Relaxed surfaces of Ag2ZnIn2S5 (Cm)

Miller indices refer to the conventional cell with roughly a = 21.2 Å, b = 4.0 Å, c = 5.9 Å, beta = 106.0°. A slab's termination, or an adsorbate's site, needn't be the most stable one. Unless it was free, the lattice is the bulk crystal's, which may come from another functional.

A (001) slab (12 Ag, 12 In, 30 S and 6 Zn atoms), relaxed in r2SCAN with the first 30 atoms held:
60
Lattice="7.9686 0 0 1.9921 10.4861 0 0 0 31.2558" pbc="T T F"
Ag 3.984 1.632 11.661
Ag 7.969 1.632 11.661
S 1.992 5.584 12.038
S 5.976 5.584 12.038
Ag 1.992 8.009 12.819
Ag 5.976 8.009 12.819
S 1.992 2.008 13.204
S 5.976 2.008 13.204
Zn 1.992 4.153 13.98
Zn 5.976 4.153 13.98
S 3.984 8.566 14.328
S 7.969 8.566 14.328
In 1.992 0.461 15.099
In 5.976 0.461 15.099
S 3.984 4.674 15.15
S 7.969 4.674 15.15
In 3.984 6.933 16.158
In 7.969 6.933 16.158
S 3.984 0.805 16.537
S 7.969 0.805 16.537
Ag 3.984 3.256 17.28
Ag 7.969 3.256 17.28
S 1.992 7.208 17.656
S 5.976 7.208 17.656
Ag 1.992 9.634 18.437
Ag 5.976 9.634 18.437
S 1.992 3.632 18.823
S 5.976 3.632 18.823
Zn 1.992 5.778 19.599
Zn 5.976 5.778 19.599
S 1.991 0.376 7.575
S 5.974 0.382 7.577
Ag 1.985 6.88 8.308
S 4.296 6.963 8.63
S 7.645 6.965 8.631
Zn 1.982 2.158 8.824
Zn 5.968 2.169 8.82
In 4.022 9.365 9.433
In 7.932 9.368 9.433
S 3.974 3.122 9.57
S 7.965 3.122 9.571
In 3.996 5.417 10.509
In 7.958 5.419 10.509
S 1.993 9.634 10.915
S 5.977 9.68 10.973
S 7.953 10.131 20
S 3.999 10.155 19.989
S 3.982 6.519 20.645
In 1.919 2.028 20.683
In 6.05 2.013 20.677
S 7.97 6.465 20.679
Ag 7.967 4.496 21.955
In 8.045 8.635 21.992
In 3.904 8.675 21.983
Ag 3.977 4.706 22.124
S 3.988 2.359 22.198
S 7.966 2.173 22.308
Ag 3.986 0.303 23.342
S 5.97 8.44 23.417
S 1.994 8.694 23.46

A (010) slab (12 Ag, 12 In, 30 S and 6 Zn atoms), relaxed in r2SCAN:
60
Lattice="5.8486 0 0 0.0247 20.1474 0 0 0 24.3607" pbc="T T F"
S 4.6 10.122 6.843
S 4.375 2.078 6.875
S 4.54 14.098 6.91
S 4.395 6.46 7.035
S 4.201 18.101 7.252
Ag 5.383 4.214 7.512
Ag 5.503 0.062 7.72
Zn 5.531 8.254 7.752
In 5.579 12.066 7.793
In 5.419 16.166 7.852
In 3.031 2.089 8.854
In 2.917 6.204 8.941
S 1.582 4.157 9.03
Ag 3.159 10.165 8.963
Ag 3.099 14.302 9.061
S 1.643 0.054 9.198
S 1.413 8.226 9.239
Zn 3.006 18.373 9.199
S 1.571 12.227 9.346
S 1.515 16.338 9.349
S 4.463 2.165 10.984
Ag 0.044 4.259 11.049
S 4.437 6.384 11.019
S 4.535 10.165 11.14
Ag 0.024 0.029 11.163
Zn 0.055 8.299 11.185
S 4.517 14.215 11.217
S 4.262 18.17 11.223
In 0.1 12.152 11.442
In 0.02 16.286 11.409
In 3.012 2.078 12.919
In 2.932 6.213 12.952
S 1.581 4.142 13.144
S 1.325 8.096 13.138
S 1.598 0.091 13.221
Ag 2.96 10.103 13.198
Zn 2.991 18.373 13.176
Ag 2.98 14.332 13.312
S 1.526 16.458 13.342
S 1.551 12.238 13.377
S 4.483 2.154 15.015
S 4.427 6.265 15.012
S 4.35 18.3 15.122
Zn 0.069 8.299 15.162
S 4.58 10.128 15.163
Ag 0.162 4.228 15.3
S 4.518 14.231 15.33
Ag 0.222 0.091 15.398
In 5.854 16.278 15.42
In 0.119 12.163 15.507
In 2.483 6.092 16.509
In 2.642 1.993 16.567
Ag 2.591 10.136 16.641
Zn 2.619 18.327 16.609
Ag 2.471 14.288 16.849
S 1.264 8.027 17.108
S 1.483 16.533 17.325
S 1.663 0.048 17.518
S 1.603 4.025 17.45
S 1.463 12.152 17.486

A (001) slab (6 Ag, 6 In, 15 S and 3 Zn atoms), relaxed in r2SCAN with the first 17 atoms held:
30
Lattice="3.9843 0 0 1.9921 10.4861 0 0 0 32.4133" pbc="T T F"
In 3.984 5.309 11.697
S 1.992 9.667 12.076
Ag 3.984 1.632 12.819
S 1.992 5.584 13.195
Ag 1.992 8.009 13.976
S 1.992 2.008 14.362
Zn 1.992 4.153 15.138
S 3.984 8.566 15.486
In 1.992 0.461 16.256
S 3.984 4.674 16.307
In 3.984 6.933 17.315
S 3.984 0.805 17.695
Ag 3.984 3.256 18.437
S 1.992 7.208 18.814
Ag 1.992 9.634 19.595
S 1.992 3.632 19.98
Zn 1.992 5.778 20.756
Ag 1.992 8.795 8.605
S 1.992 0.038 8.726
S 3.984 6.859 9.727
Zn 1.992 1.954 9.955
S 3.984 2.976 10.577
In 3.984 9.063 10.797
S 3.984 10.216 21.105
S 3.984 6.237 21.843
In 1.992 2.117 21.937
In 3.984 8.442 22.909
S 3.984 2.647 23.355
Ag 3.984 0.432 24.164
S 1.992 8.573 24.417

A (71-2) slab (12 Ag, 12 In, 30 S and 6 Zn atoms), relaxed in r2SCAN with the first 20 atoms held:
60
Lattice="9.8846 0 0 -3.0804 11.6762 0 0 0 24.792" pbc="T T F"
Ag 6.395 1.267 11.293
In -0.162 3.549 11.308
S 2.341 3.702 11.268
S 5.566 5.722 11.276
Zn 3.21 5.952 11.322
Ag 6.544 8.081 11.437
In 0.027 10.492 11.44
S 2.507 10.558 11.416
S 8.951 1.226 11.45
S -0.796 8.189 11.49
Ag 3.183 2.459 13.327
In 6.511 4.741 13.342
S -0.871 4.894 13.302
S 2.354 6.913 13.31
S 2.376 0.073 13.45
Zn -0.002 7.144 13.356
In 9.78 0.008 13.474
S 5.739 2.418 13.484
Ag 3.332 9.273 13.471
S 5.877 9.381 13.524
S 8.838 1.396 6.948
S -0.921 8.105 6.874
S 2.062 3.396 7.209
S 5.77 5.733 7.331
S 2.587 10.475 7.322
Zn -0.115 3.262 7.813
Ag 3.356 5.443 7.794
In 6.811 7.852 7.838
Ag 0.126 10.085 7.79
In 6.701 0.894 7.886
Ag 9.541 0.234 9.091
In 2.983 2.375 9.211
Ag -0.244 7.307 9.151
S 5.51 2.527 9.281
S -1.107 4.665 9.317
Zn 6.403 4.736 9.281
S 2.236 0.037 9.426
In 3.249 9.257 9.404
S 5.747 9.447 9.382
S 2.345 7.004 9.47
S 5.816 6.07 15.309
S -0.846 8.231 15.279
In 3.338 5.88 15.358
In 6.617 1.196 15.516
S 9.076 1.321 15.478
S 2.349 3.621 15.488
Zn 6.65 8.39 15.465
S 2.476 10.651 15.478
Ag -0.292 3.862 15.7
Ag -0.131 10.753 15.818
Zn 3.724 9.26 16.702
In 3.411 2.028 17.046
Ag 6.932 4.551 16.999
In 0.17 6.787 16.951
Ag -2.9 11.219 17.084
S 2.583 7.236 17.297
S 5.803 9.092 17.445
S 5.774 2.393 17.52
S 2.368 0.151 18.013
S -0.739 4.88 17.981

A (312) slab (12 Ag, 12 In, 30 S and 6 Zn atoms), relaxed in r2SCAN with the first 20 atoms held:
60
Lattice="9.8846 0 0 3.095 11.6661 0 0 0 24.8498" pbc="T T F"
S 9.276 2.324 11.271
In 0.335 0.043 11.429
Ag 3.581 4.529 11.371
In 10.16 6.897 11.439
S 2.838 0.153 11.543
Zn 6.919 2.397 11.495
S 6.126 4.535 11.492
S 2.756 6.95 11.484
S 9.331 9.257 11.509
Ag 6.776 9.415 11.468
S 6.064 1.135 13.307
Ag 10.253 3.34 13.407
Zn 3.707 1.208 13.53
S 2.914 3.346 13.527
In 6.948 5.708 13.475
S 9.429 5.761 13.52
S 6.119 8.068 13.545
Ag 3.564 8.226 13.504
In 10.103 10.52 13.464
S 12.606 10.63 13.578
S 9.203 9.38 6.938
S 5.721 4.628 7.051
S 9.311 2.614 7.341
S 2.849 6.958 7.341
S 2.894 0.051 7.398
Ag 10.306 7.384 7.833
Ag 0.459 0.466 7.889
In 7.006 2.826 7.949
Zn 3.668 4.952 7.931
In 7.059 9.572 7.906
Ag 6.77 5.561 9.188
Ag 9.893 10.193 9.184
S 2.557 3.512 9.301
Zn 10.064 3.533 9.345
In 3.581 1.279 9.41
In 3.48 8.106 9.389
S 9.322 5.725 9.453
S 5.992 8.04 9.473
S 12.492 10.435 9.475
S 6.083 1.2 9.566
S 5.955 11.615 15.31
S 2.676 6.747 15.449
S 9.424 2.167 15.535
In 3.779 4.458 15.544
S 6.241 4.505 15.534
In 6.945 9.342 15.518
Zn 0.528 0.109 15.564
S 9.45 9.321 15.567
Ag 6.787 1.908 15.764
Ag 9.941 6.66 15.865
In 3.794 8.384 16.789
Ag 4.155 1.272 17.061
In 10.435 3.724 17.098
Zn 10.381 10.88 17.062
Ag 7.286 6.118 17.165
S 12.658 10.506 17.34
S 2.931 3.435 17.615
S 6.083 8.296 17.586
S 6.349 0.914 18.018
S 9.497 5.668 18.105
